Relaxed surfaces of CaAs2Ga2Si2 (R-3m)

Miller indices refer to the conventional cell with roughly a = 3.9 Å, c = 34.4 Å. A slab's termination, or an adsorbate's site, needn't be the most stable one. Unless it was free, the lattice is the bulk crystal's, which may come from another functional.

A (01-15) slab (8 As, 4 Ca, 8 Ga and 8 Si atoms), relaxed in r2SCAN:
28
Lattice="3.938 0 0 1.969 12.8197 0 0 0 25.6284" pbc="T T F"
Si 1.969 1.064 8.036
As 3.938 9.095 7.978
Ga 1.969 10.531 8.059
Ca 1.969 6.781 8.194
As 3.938 4.705 8.279
Si 0 -0.001 8.714
Ga 1.969 3.331 8.826
Ga 3.938 8.944 10.567
Si 1.969 12.273 11.043
As 1.969 7.515 11.086
Ca 3.938 5.233 11.217
As 1.969 3.032 11.435
Si 3.938 11.097 11.645
Ga 3.938 1.648 12.03
Ga 1.969 7.358 13.598
Si 3.938 10.729 13.984
As 3.938 5.974 14.194
Ca 1.969 3.773 14.412
As 3.938 1.491 14.542
Si 1.969 9.553 14.586
Ga 1.969 0.062 15.062
Ga 3.938 5.676 16.803
Si 1.969 9.007 16.914
As 1.969 4.301 17.349
Ca 3.938 2.225 17.435
Si 3.938 7.942 17.593
Ga 1.969 11.295 17.57
As 3.938 12.731 17.65

A (01-18) slab (16 As, 8 Ca, 16 Ga and 16 Si atoms), relaxed in r2SCAN:
56
Lattice="7.8759 0 0 0 14.6541 0 0 0 25.7167" pbc="T T F"
Ca 0 0.453 7.627
As 1.993 2.361 7.735
As 5.883 2.361 7.735
Ga 0 3.727 8.148
Ga 3.938 3.733 8.138
Si 1.969 6.989 8.811
Si 5.907 6.989 8.811
Si 0 5.817 9.255
Si 3.938 5.813 9.269
As 0 10.508 9.802
As 3.938 10.477 9.827
Ga 1.965 9.045 10.035
Ga 5.911 9.045 10.035
Ga 2.01 1.633 10.213
Ga 5.866 1.633 10.213
Ca 1.998 12.513 10.276
Ca 5.878 12.513 10.276
As 0 0.115 10.421
As 3.938 0.096 10.352
Si 0 4.786 11.419
Si 3.938 4.768 11.425
Si 1.963 3.495 11.745
Si 5.913 3.495 11.745
As 1.95 8.178 12.498
As 5.926 8.178 12.498
Ga 3.938 6.744 12.805
Ga 3.938 14.162 12.807
Ga 0 6.68 12.909
Ca 0 10.443 12.852
Ca 3.938 10.399 12.864
Ga 0 14.098 12.912
As 1.988 12.665 13.219
As 5.888 12.665 13.219
Si 1.975 2.693 13.972
Si 5.901 2.693 13.972
Si 0 1.42 14.292
Si 3.938 1.402 14.298
As 3.938 6.074 15.296
As 0 6.093 15.364
Ca 1.94 8.329 15.44
Ca 5.936 8.329 15.44
Ga 1.928 4.556 15.503
Ga 5.948 4.556 15.503
Ga 1.973 11.797 15.681
Ga 5.903 11.797 15.681
As 3.938 10.334 15.915
As 0 10.365 15.889
Si 0 0.376 16.448
Si 3.938 0.371 16.461
Si 1.969 13.854 16.906
Si 5.907 13.854 16.906
Ga 0 2.455 17.579
Ga 3.938 2.461 17.569
As 1.945 3.827 17.982
As 5.931 3.827 17.982
Ca 3.938 5.736 18.089

A (0 1 -1 11) slab (10 As, 5 Ca, 10 Ga and 10 Si atoms), relaxed in r2SCAN:
35
Lattice="3.938 0 0 1.969 16.9825 0 0 0 25.5617" pbc="T T F"
As 1.969 7.392 7.305
Si 1.969 1.577 7.813
Ga 3.938 6.11 7.819
Ca 3.938 9.48 8.085
As 1.969 11.666 8.628
Si 3.938 0.709 8.741
Ga 3.938 12.975 9.219
Ga 1.969 3.104 9.675
As 3.938 4.735 9.797
Ca 1.969 6.941 10.439
Si 1.969 16.101 10.426
Si 3.938 14.827 10.715
As 3.938 9.129 11.026
Ga 1.969 10.649 11.023
As 1.969 2.285 12.128
Ga 3.938 0.761 12.197
Si 3.938 13.582 12.731
Ca 3.938 4.427 12.781
Si 1.969 12.254 12.831
As 1.969 6.568 13.433
Ga 3.938 8.092 13.364
Ga 3.938 15.186 14.539
As 1.969 16.707 14.536
Si 1.969 11.008 14.847
Ca 1.969 1.912 15.123
Si 3.938 9.734 15.136
As 3.938 4.118 15.764
Ga 1.969 5.749 15.887
Ga 1.969 12.861 16.342
Si 3.938 8.144 16.821
As 3.938 14.17 16.934
Ca 1.969 16.355 17.477
Ga 3.938 2.743 17.743
Si 1.969 7.276 17.749
As 1.969 1.461 18.257

A (11-26) slab (12 As, 6 Ca, 12 Ga and 12 Si atoms), relaxed in r2SCAN:
42
Lattice="6.8208 0 0 2.2736 12.1468 0 0 0 26.262" pbc="T T F"
As 4.423 9.024 7.67
Ga 6.017 7.308 8.264
Si 5.836 4.874 8.378
Ca 2.196 10.755 8.424
As 4.662 0.596 8.866
Si 3.757 5.267 9.191
Ga 3.203 7.567 9.194
As 7.802 8.41 9.693
Ga 2.7 1.546 9.763
Ca 5.617 10.317 10.103
Si 2.295 3.846 10.326
Si 6.84 4.565 10.514
As 3.373 12.106 10.823
Ga 5.637 0.958 11.115
Ga 6.834 6.8 11.413
As 4.513 7.738 11.569
Si 5.691 3.177 12.081
Ca 2.265 9.553 12.208
Si 3.444 3.911 12.403
As 6.824 11.401 12.675
Ga 2.281 0.2 13.091
Ga 3.403 6.201 13.171
As 7.955 7.147 13.587
Si 2.24 2.491 13.859
Ca 5.692 8.995 14.054
Si 6.814 3.225 14.181
As 3.445 10.811 14.693
Ga 7.944 11.748 14.849
Ga 6.868 5.444 15.147
As 4.584 6.442 15.439
Si 5.665 1.836 15.748
Si 3.389 2.556 15.936
Ca 2.341 8.231 16.159
Ga 2.983 4.856 16.499
As 6.976 10.139 16.569
Si 1.927 1.135 17.071
Ga 4.754 10.981 17.068
As 7.843 5.805 17.396
Ca 5.762 7.793 17.838
Si 6.669 1.528 17.884
Ga 8.761 11.24 17.998
As 3.535 9.524 18.592
